Relaxed surfaces of PbPd3 (Pm-3m)

Miller indices refer to the conventional cell with roughly a = 4.1 Å. A slab's termination, or an adsorbate's site, needn't be the most stable one. Unless it was free, the lattice is the bulk crystal's, which may come from another functional.

A (111) slab (7 Pb and 21 Pd atoms), relaxed in r2SCAN:
28
Lattice="5.7576 0 0 2.8788 4.9862 0 0 0 28.5231" pbc="T T F"
Pb 5.758 3.324 7.134
Pd 1.42 0.82 7.295
Pd 4.338 0.82 7.295
Pd 2.879 3.347 7.295
Pb 2.879 1.662 9.572
Pd 5.758 1.675 9.572
Pd 4.329 4.149 9.572
Pd 7.186 4.149 9.572
Pb 0 0 11.917
Pd 4.319 2.493 11.912
Pd 7.196 2.493 11.912
Pd 5.758 4.986 11.912
Pd 1.439 0.831 14.262
Pd 4.318 0.831 14.262
Pd 2.879 3.324 14.262
Pb 5.758 3.324 14.262
Pb 2.879 1.662 16.606
Pd 5.758 1.663 16.611
Pd 4.319 4.155 16.611
Pd 7.196 4.155 16.611
Pb 0 0 18.951
Pd 4.329 2.499 18.951
Pd 7.186 2.499 18.951
Pd 5.758 4.973 18.951
Pd 1.459 0.842 21.228
Pd 4.299 0.842 21.228
Pd 2.879 3.302 21.228
Pb 5.758 3.324 21.389

A (221) slab (16 Pb and 48 Pd atoms), relaxed in r2SCAN:
64
Lattice="5.7576 0 0 0 17.2727 0 0 0 25.2766" pbc="T T F"
Pb 2.879 16.171 7.302
Pd 0 16.205 7.406
Pd 1.387 5.143 8.037
Pd 4.37 5.143 8.037
Pd 1.456 13.873 8.065
Pd 4.302 13.873 8.065
Pb 2.879 2.819 8.464
Pb 0 11.495 8.49
Pd 0 2.812 8.641
Pd 2.879 11.57 8.696
Pd 1.458 0.462 9.229
Pd 4.3 0.462 9.229
Pd 1.409 9.202 9.297
Pd 4.349 9.202 9.297
Pb 2.879 6.827 9.681
Pd 0 6.782 9.817
Pb 0 15.343 10.046
Pd 2.879 15.36 10.043
Pd 1.453 4.316 10.592
Pd 4.305 4.316 10.592
Pd 1.429 12.959 10.7
Pd 4.329 12.959 10.7
Pd 2.879 1.905 11.216
Pb 0 1.912 11.279
Pd 0 10.585 11.31
Pb 2.879 10.573 11.326
Pd 1.447 8.146 11.895
Pd 4.311 8.146 11.895
Pd 1.434 16.807 12.017
Pd 4.324 16.807 12.017
Pb 0 5.78 12.518
Pd 2.879 5.775 12.52
Pd 0 14.376 12.756
Pb 2.879 14.372 12.758
Pd 1.445 3.344 13.26
Pd 4.312 3.344 13.26
Pd 1.432 12.006 13.382
Pd 4.326 12.006 13.382
Pb 2.879 0.967 13.998
Pb 0 9.578 13.951
Pd 2.879 9.566 13.967
Pd 0 0.973 14.061
Pd 1.45 7.193 14.577
Pd 4.308 7.193 14.577
Pd 1.426 15.836 14.685
Pd 4.332 15.836 14.685
Pd 0 4.792 15.233
Pb 2.879 4.809 15.231
Pd 2.879 13.369 15.459
Pb 0 13.324 15.596
Pd 1.421 2.417 16.048
Pd 4.336 2.417 16.048
Pd 1.47 10.95 15.98
Pd 4.288 10.95 15.98
Pd 2.879 0.067 16.635
Pd 0 8.582 16.58
Pb 0 0.06 16.813
Pb 2.879 8.656 16.787
Pd 1.423 6.279 17.211
Pd 4.335 6.279 17.211
Pd 1.491 15.008 17.239
Pd 4.266 15.008 17.239
Pd 2.879 3.947 17.871
Pb 0 3.981 17.974

A (110) slab (10 Pb and 30 Pd atoms), relaxed in r2SCAN:
40
Lattice="5.7576 0 0 0 8.1424 0 0 0 28.8139" pbc="T T F"
Pd 1.487 6.107 7.468
Pd 4.27 6.107 7.468
Pb 0 0.046 8.591
Pb 0 4.025 8.591
Pd 2.879 4.075 8.745
Pd 2.879 8.139 8.745
Pd 1.426 2.036 10.036
Pd 4.332 2.036 10.036
Pd 1.422 6.107 10.158
Pd 4.336 6.107 10.158
Pd 0 0.018 11.509
Pb 2.879 0.019 11.542
Pd 0 4.053 11.509
Pb 2.879 4.052 11.542
Pd 1.436 2.036 12.966
Pd 4.322 2.036 12.966
Pd 1.436 6.107 12.971
Pd 4.322 6.107 12.971
Pb 0 0 14.407
Pd 2.879 0 14.407
Pb 0 4.071 14.407
Pd 2.879 4.071 14.407
Pd 1.436 2.036 15.842
Pd 4.322 2.036 15.842
Pd 1.436 6.107 15.848
Pd 4.322 6.107 15.848
Pd 0 4.089 17.305
Pb 2.879 4.09 17.272
Pd 0 8.125 17.305
Pb 2.879 8.123 17.272
Pd 1.422 2.036 18.656
Pd 4.336 2.036 18.656
Pd 1.426 6.107 18.778
Pd 4.332 6.107 18.778
Pd 2.879 0.004 20.069
Pd 2.879 4.068 20.069
Pb 0 4.117 20.223
Pb 0 8.096 20.223
Pd 1.487 2.036 21.346
Pd 4.27 2.036 21.346

A (211) slab (14 Pb and 42 Pd atoms), relaxed in r2SCAN:
56
Lattice="5.7576 0 0 0 14.1031 0 0 0 26.0545" pbc="T T F"
Pb 2.879 11.934 7.294
Pd 0 11.904 7.467
Pd 1.43 0.075 8.173
Pd 4.327 0.075 8.173
Pd 1.436 7.07 8.235
Pd 4.321 7.07 8.235
Pb 0 2.479 8.744
Pb 0 9.37 8.745
Pd 2.879 9.527 8.813
Pd 2.879 2.379 8.955
Pd 1.449 4.677 9.686
Pd 4.309 4.677 9.686
Pd 1.447 11.764 9.766
Pd 4.311 11.764 9.766
Pd 0 0.027 10.569
Pb 2.879 0.027 10.584
Pd 0 7.012 10.587
Pb 2.879 7.019 10.559
Pd 1.436 9.387 11.301
Pd 4.322 9.387 11.301
Pd 1.421 2.369 11.353
Pd 4.337 2.369 11.353
Pb 0 4.7 12.187
Pd 2.879 4.698 12.23
Pb 0 11.737 12.227
Pd 2.879 11.725 12.214
Pd 1.439 0 13.027
Pd 4.318 0 13.027
Pd 1.439 7.052 13.027
Pd 4.318 7.052 13.027
Pd 0 2.378 13.84
Pb 2.879 2.366 13.827
Pd 0 9.406 13.825
Pb 2.879 9.403 13.867
Pd 1.458 11.734 14.701
Pd 4.3 11.734 14.701
Pd 1.443 4.716 14.753
Pd 4.314 4.716 14.753
Pb 0 7.084 15.495
Pd 2.879 7.092 15.467
Pb 0 14.076 15.47
Pd 2.879 14.076 15.485
Pd 1.432 2.339 16.288
Pd 4.326 2.339 16.288
Pd 1.43 9.427 16.368
Pd 4.327 9.427 16.368
Pd 0 11.724 17.099
Pd 0 4.576 17.241
Pb 2.879 4.734 17.309
Pb 2.879 11.624 17.311
Pd 1.442 7.033 17.819
Pd 4.315 7.033 17.819
Pd 1.448 14.028 17.881
Pd 4.309 14.028 17.881
Pd 2.879 2.199 18.587
Pb 0 2.169 18.76
